Relaxed point defects in Ta3AlC (Cmcm)

Each is one defect in a periodic cell, named by the atoms that it adds and removes. Nearby atoms may have rearranged, and its site needn't be the most stable one. Unless it was free, the lattice is the bulk crystal's, which may come from another functional.

Nb in place of one Ta atom (Al12C12NbTa35), relaxed in PBEsol:
60
Lattice="-9.4564 0 0 0 -10.9123 0 4.7282 5.4561 8.4888" pbc="T T T"
C -7.881 -5.458 0
C -4.728 -5.454 0.002
C -1.575 -5.458 0
C -6.305 0 0
C -3.151 0 0
Ta -6.303 -6.902 0.37
Ta -3.154 -6.902 0.37
Ta 0 -6.907 0.375
Ta -7.882 -1.444 0.371
Ta -4.728 -1.448 0.37
Ta -1.574 -1.444 0.371
Al -7.872 -8.251 2.122
Al -1.584 -8.251 2.122
Al -4.728 -8.249 2.122
Ta -7.881 -4.99 2.122
Ta -4.728 -4.985 2.122
Ta -1.576 -4.99 2.122
Al -6.308 -2.79 2.122
Al -3.149 -2.79 2.122
Al 0 -2.792 2.122
Ta -6.297 0.462 2.122
Ta -3.159 0.462 2.122
Nb 0 0.488 2.122
Ta -6.303 -6.902 3.874
Ta -3.154 -6.902 3.874
Ta 0 -6.907 3.869
Ta -4.728 -1.448 3.875
Ta -1.574 -1.444 3.874
Ta 1.574 -1.444 3.874
C -4.728 -5.454 4.243
C -1.575 -5.458 4.244
C 1.575 -5.458 4.244
C -6.305 0 4.245
C -3.151 0 4.245
C 0 0.002 4.25
Ta -6.306 -4.009 4.615
Ta -3.151 -4.009 4.615
Ta 0 -4.011 4.614
Ta -4.728 1.446 4.617
Ta -1.577 1.446 4.619
Ta 1.577 1.446 4.619
Ta -4.728 -5.922 6.363
Ta -1.576 -5.926 6.366
Ta 1.576 -5.926 6.366
Al -4.728 -2.665 6.366
Al -1.574 -2.664 6.365
Al 1.574 -2.664 6.365
Ta -3.152 -0.469 6.368
Ta 0 -0.466 6.37
Ta 3.152 -0.469 6.368
Al -3.154 2.792 6.368
Al 0 2.791 6.367
Al 3.154 2.792 6.368
Ta -3.151 -4.01 8.114
Ta 0 -4.011 8.116
Ta 3.151 -4.01 8.114
Ta -4.728 1.445 8.119
Ta -1.577 1.448 8.118
Ta 1.577 1.448 8.118
C -4.728 -5.454 8.484
